Relaxed point defects in Na6SeS5 (P31m)

Each is one defect in a periodic cell, named by the atoms that it adds and removes. Nearby atoms may have rearranged, and its site needn't be the most stable one. Unless it was free, the lattice is the bulk crystal's, which may come from another functional.

One Na vacancy (Na35S30Se6, charge -1), loosely relaxed in r2SCAN+rVV10:
71
Lattice="-11.4175 -6.5919 0 0 -13.1838 0 -7.6117 0 10.7717" pbc="T T T"
Na -9.976 -17.38 0.067
Na -9.977 -8.989 0.066
Na -6.748 -6.593 0.208
Se -7.609 -13.184 1.071
Se -11.13 -6.591 1.102
Se -3.869 -6.593 1.085
S -11.426 -15.358 1.614
S -11.426 -11.012 1.614
S -3.741 -11.021 1.607
S -7.537 -8.917 1.629
S -7.537 -4.273 1.63
S -3.739 -2.168 1.605
Na -12.573 -17.716 2.657
Na -8.81 -15.263 2.719
Na -12.813 -13.184 2.695
Na -5.201 -13.184 2.709
Na -8.808 -11.103 2.719
Na -5.003 -8.711 2.711
Na -12.572 -8.648 2.657
Na -5.003 -4.472 2.71
S -3.8 -2.191 3.748
S -11.413 -15.384 3.757
S -11.414 -10.979 3.758
S -3.801 -10.989 3.75
S -7.572 -8.839 3.762
S -7.574 -4.34 3.761
S -7.63 -13.184 4.211
S -11.596 -6.593 4.198
S -3.75 -6.589 4.183
Na -10.021 -8.835 5.205
Na -6.64 -6.591 5.227
Na -10.023 -4.35 5.206
Na -6.254 -10.809 5.349
Na -13.848 -15.573 5.36
Na -10.335 -13.184 5.37
Na -13.848 -10.795 5.36
Na -14.184 -6.592 5.364
Na -6.252 -2.374 5.35
Se -15.28 -13.186 6.441
Se -7.583 -13.183 6.492
Se -11.434 -6.591 6.471
S -15.233 -17.588 7.011
S -11.423 -15.395 6.987
S -11.426 -10.98 6.989
S -15.232 -8.785 7.01
S -7.62 -8.793 7.017
S -7.619 -4.398 7.014
Na -16.443 -15.287 8.083
Na -12.818 -13.185 8.061
Na -16.441 -11.083 8.085
Na -8.837 -11.079 8.103
Na -12.644 -8.645 8.108
Na -8.998 -6.595 8.078
Na -12.646 -4.539 8.109
Na -8.835 -2.109 8.099
Na -16.678 -6.593 8.17
S -11.457 -15.4 9.133
S -11.457 -10.965 9.135
S -15.252 -17.596 9.157
S -15.251 -8.77 9.157
S -7.604 -8.79 9.162
S -7.603 -4.395 9.162
S -15.21 -13.184 9.563
S -7.764 -13.188 9.633
S -11.386 -6.589 9.59
Na -17.95 -13.185 10.743
Na -10.318 -13.184 10.748
Na -10.058 -8.946 10.74
Na -10.058 -4.238 10.737
Na -13.841 -15.547 10.752
Na -13.843 -10.822 10.753

One Se vacancy (Na36S30Se5, charge -2), relaxed in r2SCAN+rVV10:
71
Lattice="-11.4175 -6.5919 0 0 -13.1838 0 -7.6117 0 10.7717" pbc="T T T"
Se -7.611 -13.186 1.213
Se -3.806 -6.592 1.341
S -11.393 -15.43 1.625
S -3.777 -11.032 1.624
S -11.392 -10.944 1.623
S -7.663 -8.788 1.624
S -7.663 -4.404 1.624
S -3.775 -2.158 1.623
Na -12.638 -17.664 2.68
Na -12.714 -13.185 2.657
Na -5.061 -8.765 2.656
Na -12.638 -8.713 2.681
Na -8.978 -6.594 2.682
Na -5.061 -4.42 2.658
Na -8.795 -15.233 2.757
Na -5.246 -13.184 2.757
Na -8.794 -11.135 2.759
S -11.41 -15.378 3.771
S -11.409 -10.993 3.77
S -3.814 -10.991 3.77
S -7.612 -8.797 3.77
S -11.42 -6.597 3.825
S -3.806 -6.594 3.756
S -7.614 -4.385 3.77
S -3.816 -2.192 3.769
S -7.612 -13.182 4.372
Na -13.965 -15.363 5.321
Na -13.965 -11.005 5.32
Na -10.066 -8.934 5.336
Na -14.119 -6.593 5.335
Na -6.322 -6.593 5.32
Na -10.064 -4.249 5.342
Na -10.289 -13.184 5.443
Na -6.272 -10.865 5.443
Na -6.272 -2.32 5.445
Se -11.417 -6.591 6.325
Se -15.223 -13.183 6.723
Se -7.611 -13.184 6.694
S -15.245 -17.61 7.015
S -11.379 -15.376 7.016
S -11.381 -10.992 7.015
S -15.242 -8.764 7.014
S -7.626 -8.825 7.016
S -7.622 -4.364 7.015
Na -12.63 -8.692 7.973
Na -8.99 -6.592 7.974
Na -12.632 -4.488 7.974
Na -16.438 -15.282 8.101
Na -12.799 -13.181 8.102
Na -16.434 -11.084 8.105
Na -8.766 -11.184 8.329
Na -16.722 -6.59 8.33
Na -8.764 -1.995 8.332
S -11.417 -6.589 9.136
S -15.217 -17.572 9.157
S -11.425 -15.383 9.158
S -11.424 -10.976 9.157
S -15.214 -8.787 9.157
S -7.616 -8.778 9.158
S -7.615 -4.401 9.158
S -15.223 -13.183 9.503
S -7.611 -13.184 10.107
Na -10.173 -8.746 10.607
Na -13.905 -6.59 10.606
Na -10.174 -4.437 10.606
Na -13.911 -15.458 10.713
Na -17.847 -13.184 10.711
Na -13.911 -10.91 10.711
Na -17.685 -17.451 10.75
Na -10.296 -13.184 10.75
Na -17.687 -8.917 10.75

One Se vacancy (Na36S30Se5, charge -4), relaxed in r2SCAN+rVV10:
71
Lattice="-11.4175 -6.5919 0 0 -13.1838 0 -7.6117 0 10.7717" pbc="T T T"
Se -7.611 -13.187 1.23
S -11.408 -10.955 1.433
S -3.782 -11.01 1.446
Se -3.805 -6.59 1.357
S -7.643 -4.406 1.438
S -11.401 -15.445 1.627
S -7.674 -8.774 1.628
S -3.756 -2.156 1.626
Na -12.726 -17.664 2.713
Na -12.678 -13.111 2.674
Na -12.587 -8.788 2.716
Na -5.019 -8.822 2.673
Na -8.931 -6.511 2.717
Na -5.138 -4.425 2.676
Na -8.762 -15.336 2.755
Na -5.177 -13.109 2.753
Na -8.901 -11.115 2.755
S -11.411 -15.376 3.768
S -7.612 -8.797 3.769
S -11.417 -6.593 3.788
S -3.804 -6.591 3.785
S -3.813 -2.192 3.767
S -11.412 -10.995 3.94
S -3.817 -10.986 3.923
S -7.606 -4.384 3.939
S -7.612 -13.182 4.347
Na -13.982 -15.407 5.333
Na -13.918 -10.999 5.335
Na -10.135 -8.852 5.317
Na -14.014 -6.572 5.311
Na -6.35 -6.555 5.334
Na -10.102 -4.353 5.313
Na -10.285 -13.174 5.423
Na -6.264 -10.874 5.423
Na -6.283 -2.321 5.425
Se -11.418 -6.591 6.575
Se -15.223 -13.184 6.674
Se -7.612 -13.184 6.693
S -15.24 -17.598 6.849
S -11.392 -10.995 6.846
S -7.617 -4.372 6.837
S -11.39 -15.377 7.018
S -15.24 -8.773 7.018
S -7.619 -8.818 7.02
Na -12.622 -8.808 8.012
Na -8.894 -6.524 8.01
Na -12.733 -4.441 8.014
Na -16.379 -15.318 8.103
Na -12.797 -13.113 8.104
Na -16.503 -11.117 8.105
Na -8.86 -11.146 8.242
Na -16.642 -6.531 8.241
Na -8.751 -2.104 8.24
S -11.417 -6.593 9.099
S -11.434 -15.378 9.158
S -15.217 -8.8 9.159
S -7.605 -8.775 9.16
S -15.221 -17.569 9.289
S -11.427 -10.986 9.294
S -7.608 -4.401 9.305
S -15.224 -13.182 9.616
S -7.612 -13.183 9.923
Na -17.69 -17.486 10.712
Na -13.91 -15.499 10.74
Na -17.882 -13.166 10.74
Na -10.264 -13.17 10.712
Na -13.878 -10.89 10.741
Na -17.716 -8.895 10.713
Na -10.182 -8.8 10.666
Na -13.948 -6.557 10.664
Na -10.122 -4.414 10.666

One Se vacancy (Na36S30Se5, charge -6), relaxed in r2SCAN+rVV10:
71
Lattice="-11.4175 -6.5919 0 0 -13.1838 0 -7.6117 0 10.7717" pbc="T T T"
Se -7.611 -13.185 1.242
Se -3.806 -6.591 1.371
S -11.412 -15.421 1.463
S -3.775 -11.011 1.455
S -11.412 -10.948 1.455
S -7.647 -8.775 1.451
S -7.647 -4.411 1.458
S -3.774 -2.175 1.455
Na -12.689 -17.58 2.736
Na -8.851 -15.338 2.749
Na -12.648 -13.18 2.687
Na -5.122 -13.185 2.75
Na -12.689 -8.795 2.74
Na -5.096 -8.823 2.686
Na -8.875 -6.596 2.739
Na -5.093 -4.36 2.69
Na -8.856 -11.026 2.75
S -11.417 -6.593 3.745
S -3.805 -6.593 3.802
S -11.415 -15.373 3.919
S -11.415 -10.995 3.932
S -3.814 -10.983 3.927
S -7.605 -8.795 3.934
S -7.606 -4.388 3.927
S -3.815 -2.199 3.934
S -7.612 -13.182 4.34
Na -10.118 -8.844 5.313
Na -14.016 -6.592 5.31
Na -10.117 -4.341 5.309
Na -13.941 -15.405 5.354
Na -10.29 -13.185 5.411
Na -13.941 -10.964 5.355
Na -6.271 -10.864 5.41
Na -6.369 -6.592 5.354
Na -6.272 -2.321 5.413
Se -11.418 -6.591 6.597
Se -15.223 -13.184 6.687
Se -7.611 -13.182 6.701
S -11.398 -10.989 6.849
S -15.233 -8.775 6.845
S -15.233 -17.595 6.853
S -11.397 -15.381 6.856
S -7.619 -8.807 6.853
S -7.62 -4.378 6.852
Na -12.701 -8.81 8.022
Na -8.859 -6.59 8.021
Na -12.696 -4.379 8.021
Na -16.458 -15.321 8.094
Na -12.754 -13.181 8.094
Na -16.458 -11.041 8.096
Na -8.834 -11.071 8.212
Na -16.588 -6.597 8.21
Na -8.828 -2.111 8.211
S -11.417 -6.593 9.087
S -15.22 -17.568 9.289
S -11.427 -15.379 9.287
S -11.428 -10.987 9.297
S -15.221 -8.798 9.302
S -7.606 -8.78 9.291
S -7.606 -4.401 9.295
S -15.224 -13.182 9.621
S -7.612 -13.182 9.865
Na -17.704 -17.482 10.709
Na -17.891 -13.184 10.75
Na -10.26 -13.185 10.71
Na -17.706 -8.885 10.713
Na -10.136 -8.812 10.686
Na -13.982 -6.592 10.686
Na -10.135 -4.371 10.687
Na -13.888 -15.496 10.75
Na -13.889 -10.873 10.75

One S vacancy (Na36S29Se6, charge -2), loosely relaxed in r2SCAN+rVV10:
71
Lattice="-11.4175 -6.5919 0 0 -13.1838 0 -7.6117 0 10.7717" pbc="T T T"
Na -10.143 -17.571 0.024
Na -2.546 -13.185 0.024
Na -10.143 -8.8 0.025
Se -3.804 -6.595 1.019
Se -7.61 -13.185 1.383
Se -11.417 -6.593 1.46
S -11.434 -15.391 1.636
S -11.434 -10.987 1.634
S -3.789 -10.977 1.635
S -7.603 -8.774 1.634
S -7.603 -4.418 1.635
S -3.789 -2.216 1.635
Na -8.858 -15.346 2.674
Na -12.827 -13.185 2.705
Na -5.115 -13.186 2.674
Na -8.858 -11.024 2.675
Na -5.003 -8.668 2.705
Na -5.003 -4.519 2.705
Na -12.607 -17.715 2.857
Na -12.607 -8.656 2.854
Na -9.033 -6.593 2.852
S -11.423 -15.386 3.781
S -7.61 -13.186 3.84
S -11.424 -10.982 3.779
S -3.799 -10.984 3.78
S -7.611 -8.782 3.78
S -7.613 -4.402 3.78
S -3.799 -2.2 3.78
S -3.806 -6.591 4.134
Na -13.9 -15.476 5.372
Na -10.124 -13.185 5.36
Na -6.354 -11.008 5.36
Na -13.9 -10.897 5.371
Na -10.008 -9.032 5.419
Na -14.23 -6.594 5.421
Na -6.447 -6.594 5.371
Na -10.009 -4.157 5.421
Na -6.352 -2.181 5.364
Se -11.416 -6.594 5.814
Se -15.221 -13.187 6.578
Se -7.61 -13.184 6.875
S -15.214 -17.58 7.019
S -11.421 -15.39 7.019
S -11.421 -10.985 7.018
S -15.212 -8.796 7.019
S -7.611 -8.784 7.019
S -7.611 -4.408 7.019
Na -12.542 -8.545 7.878
Na -9.164 -6.594 7.879
Na -12.544 -4.64 7.878
Na -16.441 -15.294 8.112
Na -12.786 -13.184 8.113
Na -16.44 -11.076 8.112
Na -8.844 -11.048 8.161
Na -16.563 -6.594 8.161
Na -8.843 -2.137 8.16
S -15.193 -17.581 9.162
S -11.43 -15.409 9.162
S -11.432 -10.952 9.161
S -15.191 -8.785 9.162
S -7.633 -8.758 9.161
S -7.631 -4.42 9.162
S -15.222 -13.184 9.367
S -7.611 -13.184 9.431
S -11.418 -6.59 9.49
Na -13.936 -15.414 10.696
Na -17.795 -13.184 10.696
Na -13.936 -10.956 10.696
Na -10.065 -8.934 10.737
Na -14.118 -6.593 10.733
Na -10.066 -4.253 10.735

One S vacancy (Na36S29Se6, charge -4), loosely relaxed in r2SCAN+rVV10:
71
Lattice="-11.4175 -6.5919 0 0 -13.1838 0 -7.6117 0 10.7717" pbc="T T T"
Na -2.72 -13.141 0.022
Na -10.008 -8.811 0
S -11.422 -11.027 1.109
Se -11.443 -6.556 1.179
Se -7.64 -13.203 1.269
Se -3.758 -6.608 1.376
S -7.647 -4.384 1.45
S -3.782 -10.981 1.674
S -7.634 -8.807 1.729
S -3.775 -2.184 1.674
Na -5.186 -13.137 2.746
Na -8.995 -11.123 2.731
Na -12.535 -8.834 2.719
Na -8.985 -6.528 2.734
Na -5.117 -4.419 2.652
Na -12.641 -17.636 2.827
Na -8.839 -15.311 2.755
Na -12.617 -13.075 2.764
Na -5.018 -8.771 2.759
S -11.412 -15.366 3.627
S -7.622 -4.385 3.745
S -3.81 -2.181 3.816
S -3.805 -10.982 3.911
S -7.604 -8.779 3.871
S -3.802 -6.546 3.859
S -11.42 -6.629 4.119
S -7.611 -13.166 4.164
S -11.407 -10.962 4.208
Na -13.774 -15.378 5.268
Na -10.279 -13.408 5.303
Na -14.046 -10.947 5.336
Na -6.37 -6.482 5.301
Na -10.125 -4.2 5.274
Na -6.343 -2.318 5.321
Na -6.28 -10.899 5.392
Na -10.031 -8.777 5.398
Na -14.037 -6.595 5.361
S -11.415 -11 6.394
Se -7.639 -13.167 6.589
Se -11.417 -6.595 6.642
S -7.631 -4.384 6.599
Se -15.212 -13.204 6.737
S -15.219 -17.607 6.959
S -11.414 -15.371 7.069
S -15.209 -8.81 7.055
S -7.661 -8.816 7.274
Na -16.679 -11.035 8.043
Na -16.437 -15.364 8.067
Na -12.638 -13.012 8.06
Na -9.08 -11.147 8.114
Na -12.532 -8.912 8.051
Na -16.603 -6.614 8.069
Na -8.889 -6.363 8.081
Na -12.635 -4.454 8.068
Na -8.744 -2.283 8.09
S -15.203 -17.612 9.127
S -11.428 -15.369 9.234
S -15.209 -8.8 9.196
S -15.22 -13.173 9.251
S -11.418 -6.594 9.342
S -7.614 -8.818 9.42
S -11.443 -11.007 9.472
S -7.606 -13.216 9.56
S -7.621 -4.375 9.693
Na -17.589 -17.622 10.611
Na -17.676 -13.173 10.582
Na -10.312 -8.866 10.649
Na -13.956 -15.421 10.703
Na -13.882 -10.985 10.743
Na -13.965 -6.577 10.699
Na -10.248 -4.344 10.73

One interstitial Se atom (Na36S30Se7, charge +2), loosely relaxed in r2SCAN+rVV10:
73
Lattice="-11.4175 -6.5919 0 0 -13.1838 0 -7.6117 0 10.7717" pbc="T T T"
Na -2.714 -13.174 0.028
Se -7.643 -13.207 1.085
Se -3.955 -6.582 1.092
Se -11.403 -6.588 1.194
Se -6.524 -6.604 1.376
S -11.452 -15.385 1.639
S -11.447 -10.995 1.636
S -3.84 -10.963 1.67
S -7.686 -8.796 1.739
S -7.643 -4.434 1.729
S -3.826 -2.218 1.656
Na -5.207 -13.177 2.718
Na -12.644 -17.7 2.772
Na -8.908 -15.144 2.797
Na -12.741 -13.187 2.789
Na -8.902 -11.248 2.796
Na -12.638 -8.669 2.775
Na -4.98 -8.758 2.933
Na -4.966 -4.415 2.923
Na -9.162 -6.603 2.994
S -11.438 -15.405 3.785
S -11.436 -10.961 3.782
S -3.797 -11.007 3.816
S -7.687 -8.901 3.821
S -7.679 -4.298 3.807
S -3.794 -2.156 3.801
S -3.735 -6.581 4.187
S -7.569 -13.187 4.254
S -11.472 -6.589 4.428
Na -13.839 -15.557 5.376
Na -10.34 -13.184 5.405
Na -6.219 -10.874 5.443
Na -13.844 -10.83 5.372
Na -14.205 -6.594 5.393
Na -6.534 -6.597 5.449
Na -6.222 -2.31 5.425
Na -10.123 -8.989 5.474
Na -10.128 -4.204 5.467
Se -15.235 -13.214 6.454
Se -7.629 -13.184 6.517
Se -11.545 -6.599 6.704
S -15.224 -17.583 7.049
S -11.375 -15.3 7.012
S -11.379 -11.074 7.018
S -15.232 -8.82 7.017
S -7.62 -8.794 6.99
S -7.619 -4.394 6.976
Na -12.611 -8.915 8.009
Na -12.594 -4.269 8.019
Na -16.435 -15.247 8.104
Na -12.825 -13.182 8.095
Na -16.437 -11.121 8.077
Na -8.795 -11.11 8.121
Na -16.682 -6.596 8.124
Na -8.906 -6.592 8.062
Na -8.795 -2.07 8.112
S -7.59 -8.802 9.133
S -7.591 -4.372 9.119
S -15.21 -17.477 9.19
S -11.364 -15.308 9.158
S -11.368 -11.038 9.165
S -15.215 -8.857 9.161
Na -13.858 -6.578 9.353
S -15.207 -13.149 9.589
S -7.583 -13.184 9.692
S -11.157 -6.56 9.69
Na -17.731 -17.413 10.719
Na -13.782 -15.452 10.703
Na -17.983 -13.179 10.741
Na -13.804 -10.897 10.712
Na -9.988 -9.076 10.736
Na -17.73 -8.956 10.723
Na -9.974 -4.088 10.728

One interstitial Se atom (Na36S30Se7, charge -2), loosely relaxed in r2SCAN+rVV10:
73
Lattice="-11.4175 -6.5919 0 0 -13.1838 0 -7.6117 0 10.7717" pbc="T T T"
Na -10.027 -17.416 0.017
Se -3.832 -6.593 1.046
S -3.813 -11.067 1.111
Se -11.403 -6.534 1.07
Se -7.702 -13.229 1.234
S -11.461 -10.971 1.4
S -3.83 -2.159 1.544
S -11.462 -15.422 1.553
S -7.662 -8.809 1.568
S -7.675 -4.401 1.643
Na -12.743 -13.176 2.54
Na -5.041 -9.125 2.546
Na -12.634 -8.712 2.522
Na -5.17 -4.329 2.584
Na -12.854 -17.723 2.671
Na -5.188 -13.032 2.692
Na -8.91 -11.092 2.667
Na -9.011 -6.559 2.718
Na -8.869 -15.333 2.757
S -11.46 -10.985 3.603
S -11.494 -15.438 3.689
S -7.639 -8.799 3.705
Se -4.27 -6.728 3.726
S -3.885 -2.13 3.678
S -7.695 -4.379 3.897
S -11.495 -6.707 4.114
S -3.85 -11.03 4.213
S -7.691 -13.17 4.259
S -14.102 -12.8 5.194
Na -10.438 -13.129 5.309
Na -6.435 -10.828 5.334
Na -13.576 -10.184 5.309
Na -10.11 -9.005 5.286
Na -14.107 -6.699 5.316
Na -10.112 -4.254 5.35
Na -13.804 -15.544 5.391
Na -6.634 -6.563 5.435
Na -6.322 -2.331 5.365
S -15.268 -17.635 6.398
Se -11.447 -6.593 6.424
Se -7.642 -13.155 6.545
S -11.421 -10.969 6.684
S -11.443 -15.399 6.971
Se -15.285 -13.328 7.019
S -7.63 -8.781 6.962
S -15.279 -8.742 6.989
S -7.618 -4.386 6.972
Na -9.016 -6.588 8.035
Na -16.424 -15.708 8.062
Na -9.05 -11.087 8.092
Na -16.446 -11.009 8.129
Na -12.491 -8.851 8.143
Na -16.533 -6.397 8.087
Na -12.893 -4.545 8.074
Na -8.862 -2.13 8.052
Na -12.597 -12.994 8.161
S -11.472 -15.428 9.104
S -7.6 -8.805 9.096
S -15.195 -8.739 9.118
S -7.606 -4.417 9.127
S -11.413 -6.603 9.409
S -15.245 -17.614 9.498
S -7.669 -13.264 9.563
S -15.104 -13.102 9.695
S -11.407 -10.988 9.691
Na -10.109 -4.294 10.611
Na -13.957 -15.541 10.729
Na -10.285 -13.32 10.696
Na -17.92 -13.195 10.679
Na -13.994 -10.824 10.728
Na -17.687 -8.926 10.674
Na -10.016 -8.834 10.678
Na -14.15 -6.561 10.75

One interstitial Se atom (Na36S30Se7, charge -4), loosely relaxed in r2SCAN+rVV10:
73
Lattice="-11.4175 -6.5919 0 0 -13.1838 0 -7.6117 0 10.7717" pbc="T T T"
Na -10.357 -17.481 0.023
Na -10.318 -13.199 0.037
Na -10.121 -8.863 0.008
Na -2.435 -4.465 0.085
Na -6.351 -15.44 0.2
S -3.776 -2.201 1.14
S -11.479 -15.357 1.26
Se -7.632 -13.148 1.255
Se -11.425 -6.617 1.347
S -3.839 -10.999 1.414
Se -3.801 -6.587 1.415
S -7.638 -8.794 1.603
S -11.432 -10.974 1.67
S -7.615 -4.192 1.995
Na -12.552 -17.481 2.715
Na -8.856 -11.074 2.734
Na -5.06 -8.767 2.68
Na -12.852 -8.736 2.736
Na -8.913 -6.552 2.722
Na -9.111 -15.215 2.774
Na -12.679 -13.376 2.759
Na -5.094 -13.362 2.753
Na -4.951 -4.315 2.787
S -3.777 -11.002 3.562
S -11.45 -11.015 3.805
S -7.638 -8.805 3.771
S -11.399 -6.607 3.96
S -3.809 -6.63 3.994
S -7.584 -4.492 4.118
S -3.828 -2.218 4.121
S -7.651 -13.207 4.214
S -11.432 -15.41 4.363
Na -14.074 -15.485 5.265
Na -6.492 -10.861 5.306
Na -10.128 -8.835 5.332
Na -13.925 -6.743 5.289
Na -6.393 -6.696 5.348
Na -10.255 -13.09 5.403
Na -13.981 -10.924 5.379
Na -10.069 -4.48 5.386
Na -6.248 -2.338 5.464
S -15.445 -17.887 6.426
S -11.419 -15.39 6.536
Se -15.231 -13.199 6.646
Se -7.647 -13.22 6.621
Se -11.42 -6.65 6.787
S -11.449 -11.029 6.941
S -7.682 -8.81 6.897
S -15.245 -8.837 7.039
S -7.668 -4.334 7.168
S -14.707 -16.812 8.008
Na -12.775 -13.406 8.12
Na -16.446 -11.104 8.149
Na -8.834 -11.054 8.103
Na -12.718 -8.823 8.064
Na -8.889 -6.648 8.112
Na -16.706 -15.042 8.165
Na -16.596 -6.667 8.158
Na -12.138 -4.332 8.183
Na -9.009 -2.089 8.171
S -11.454 -11.076 9.079
S -15.248 -8.876 9.288
S -7.691 -8.809 9.26
S -11.379 -6.687 9.286
S -7.628 -4.42 9.308
S -7.641 -13.205 9.511
S -15.238 -13.205 9.629
S -11.401 -15.376 9.703
Se -15.258 -17.816 9.93
Na -13.904 -10.915 10.734
Na -10.14 -8.845 10.729
Na -13.812 -6.928 10.734
Na -10.181 -13.08 10.755

One interstitial S atom (Na36S31Se6, charge +2), loosely relaxed in r2SCAN+rVV10:
73
Lattice="-11.4175 -6.5919 0 0 -13.1838 0 -7.6117 0 10.7717" pbc="T T T"
Na -2.722 -13.18 0.022
Se -7.622 -13.158 1.085
Se -3.831 -6.661 1.073
Se -11.397 -6.622 1.159
S -6.534 -6.763 1.503
S -11.444 -15.375 1.632
S -11.399 -10.961 1.653
S -3.859 -10.976 1.682
S -7.545 -8.544 1.739
S -7.674 -4.417 1.739
S -3.825 -2.218 1.657
Na -12.647 -17.689 2.75
Na -5.197 -13.201 2.728
Na -8.888 -15.156 2.761
Na -12.75 -13.159 2.784
Na -8.903 -11.266 2.821
Na -12.645 -8.666 2.765
Na -5.005 -4.444 2.806
Na -4.873 -8.715 2.937
Na -9.177 -6.492 2.952
S -11.439 -15.384 3.773
S -3.804 -11.007 3.824
S -11.431 -10.95 3.796
S -7.686 -8.902 3.773
S -7.673 -4.285 3.817
S -3.806 -2.189 3.798
S -7.568 -13.204 4.243
S -3.766 -6.517 4.193
S -11.491 -6.56 4.368
Na -13.818 -15.573 5.414
Na -10.354 -13.19 5.42
Na -13.859 -10.82 5.372
Na -14.202 -6.615 5.395
Na -6.51 -6.561 5.442
Na -6.221 -2.33 5.413
Na -6.199 -10.899 5.457
Na -10.139 -8.986 5.475
Na -10.114 -4.19 5.459
Se -15.211 -13.228 6.459
Se -7.639 -13.195 6.511
Se -11.505 -6.626 6.633
S -11.382 -15.331 7.025
S -11.397 -11.053 7.028
S -15.233 -8.819 7.043
S -7.606 -8.787 6.956
S -7.622 -4.399 6.99
S -15.205 -17.605 7.063
Na -12.604 -8.853 8.028
Na -16.448 -15.262 8.101
Na -12.81 -13.19 8.098
Na -16.454 -11.144 8.081
Na -8.807 -11.11 8.102
Na -16.687 -6.597 8.103
Na -8.93 -6.598 8.064
Na -12.567 -4.34 8.061
Na -8.805 -2.08 8.108
S -7.619 -8.812 9.099
S -7.618 -4.391 9.128
S -15.22 -17.488 9.198
S -11.375 -15.319 9.167
S -11.374 -11.018 9.168
S -15.233 -8.886 9.181
S -15.22 -13.173 9.59
Na -13.948 -6.586 9.627
S -11.24 -6.517 9.64
S -7.596 -13.172 9.657
Na -17.722 -17.41 10.74
Na -13.804 -15.475 10.722
Na -17.981 -13.186 10.737
Na -13.773 -10.929 10.655
Na -10.008 -9.052 10.745
Na -17.759 -8.959 10.66
Na -9.994 -4.11 10.76

One interstitial S atom (Na36S31Se6, charge -2), relaxed in r2SCAN+rVV10:
73
Lattice="-11.4175 -6.5919 0 0 -13.1838 0 -7.6117 0 10.7717" pbc="T T T"
Na -10.011 -17.407 0.024
Na -6.577 -6.559 0.016
Se -3.882 -6.602 1.038
S -3.821 -11.052 1.119
Se -11.41 -6.527 1.06
Se -7.707 -13.238 1.194
S -11.461 -10.972 1.402
S -11.467 -15.41 1.569
S -7.674 -8.809 1.589
S -3.826 -2.156 1.552
S -7.681 -4.397 1.675
Na -12.77 -13.166 2.54
Na -12.622 -8.708 2.55
Na -5.037 -9.071 2.569
Na -5.167 -4.335 2.59
Na -12.855 -17.703 2.67
Na -5.166 -13.025 2.684
Na -8.905 -11.106 2.669
Na -9.022 -6.559 2.739
Na -8.866 -15.322 2.756
S -11.451 -10.986 3.605
S -11.476 -15.416 3.705
S -7.682 -8.815 3.726
S -4.502 -6.692 3.689
S -3.863 -2.145 3.687
S -7.711 -4.366 3.91
S -11.495 -6.677 4.126
S -7.631 -13.17 4.234
S -3.838 -11.002 4.218
S -14.357 -12.897 4.955
Na -10.419 -13.107 5.309
Na -6.424 -10.819 5.331
Na -13.613 -10.314 5.329
Na -10.125 -9.009 5.291
Na -14.105 -6.708 5.317
Na -13.766 -15.572 5.435
Na -6.64 -6.58 5.436
Na -10.109 -4.236 5.358
Na -6.302 -2.334 5.363
S -15.261 -17.647 6.41
Se -11.44 -6.579 6.422
Se -7.655 -13.152 6.518
S -11.421 -10.966 6.689
S -11.419 -15.384 6.977
Se -15.247 -13.363 6.958
S -15.266 -8.751 6.988
S -7.632 -8.796 6.977
S -7.597 -4.39 6.973
Na -8.986 -6.592 8.028
Na -16.42 -15.704 8.055
Na -9.05 -11.083 8.092
Na -16.417 -11.03 8.109
Na -12.476 -8.836 8.143
Na -16.531 -6.402 8.085
Na -12.871 -4.559 8.099
Na -8.837 -2.134 8.057
Na -12.601 -12.98 8.154
S -11.459 -15.422 9.109
S -7.584 -8.815 9.111
S -15.182 -8.736 9.118
S -7.581 -4.416 9.127
S -11.334 -6.602 9.448
S -15.233 -17.616 9.49
S -7.64 -13.268 9.559
S -15.091 -13.064 9.681
S -11.399 -10.98 9.695
Na -10.091 -4.288 10.625
Na -13.948 -15.547 10.722
Na -10.284 -13.313 10.699
Na -17.928 -13.194 10.675
Na -13.983 -10.795 10.732
Na -17.678 -8.931 10.675
Na -10.006 -8.837 10.698

One interstitial S atom (Na36S31Se6, charge -4), loosely relaxed in r2SCAN+rVV10:
73
Lattice="-11.4175 -6.5919 0 0 -13.1838 0 -7.6117 0 10.7717" pbc="T T T"
Na -2.658 -13.222 0.008
Na -10.101 -17.562 0.116
Na -10.247 -13.075 0.069
Na -2.529 -4.318 0.095
Na -6.204 -15.506 0.181
S -11.451 -15.376 1.219
Se -7.635 -13.217 1.247
Se -11.438 -6.611 1.268
S -3.841 -11.03 1.418
Se -3.776 -6.596 1.427
S -7.63 -8.812 1.466
S -11.429 -10.992 1.662
S -3.8 -2.214 1.729
S -7.649 -4.299 1.89
Na -12.551 -17.542 2.717
Na -8.812 -11.073 2.711
Na -5.098 -8.781 2.664
Na -8.949 -6.609 2.717
Na -9.002 -15.257 2.823
Na -12.671 -13.347 2.76
Na -5.187 -13.235 2.771
Na -12.68 -8.724 2.767
Na -5.049 -4.441 2.821
S -3.761 -10.987 3.565
S -7.643 -8.8 3.691
S -11.42 -11.016 3.799
S -11.401 -6.6 4.017
S -3.807 -6.637 3.96
S -7.611 -4.433 4.033
S -3.822 -2.224 3.975
S -7.63 -13.191 4.248
S -11.413 -15.412 4.281
Na -14.057 -15.466 5.258
Na -6.499 -10.808 5.31
Na -10.088 -8.832 5.329
Na -13.925 -6.691 5.28
Na -6.435 -6.709 5.329
Na -10.254 -13.087 5.418
Na -13.963 -10.988 5.393
Na -10.06 -4.484 5.409
Na -6.296 -2.332 5.481
S -15.425 -17.825 6.434
S -11.424 -15.405 6.457
Se -7.657 -13.212 6.64
Se -15.238 -13.225 6.699
S -7.703 -8.785 6.681
Se -11.432 -6.634 6.779
S -11.465 -11.038 6.941
S -15.257 -8.825 7.02
S -7.671 -4.373 7.149
Na -12.683 -8.816 8.048
S -14.843 -16.728 8.078
Na -12.735 -13.459 8.127
Na -16.468 -11.118 8.131
Na -8.737 -10.902 8.141
Na -8.85 -6.781 8.146
Na -16.588 -6.59 8.142
Na -16.913 -14.991 8.157
Na -12.226 -4.299 8.158
Na -9.061 -2.092 8.176
S -11.419 -11.066 9.076
S -15.245 -8.854 9.177
S -11.391 -6.676 9.285
S -7.64 -4.412 9.285
S -7.605 -13.168 9.548
S -11.406 -15.389 9.595
S -15.247 -13.223 9.567
S -15.203 -17.848 9.778
S -7.664 -8.797 9.814
Na -13.917 -10.955 10.699
Na -17.72 -8.874 10.741
Na -10.286 -8.873 10.725
Na -13.831 -6.841 10.722
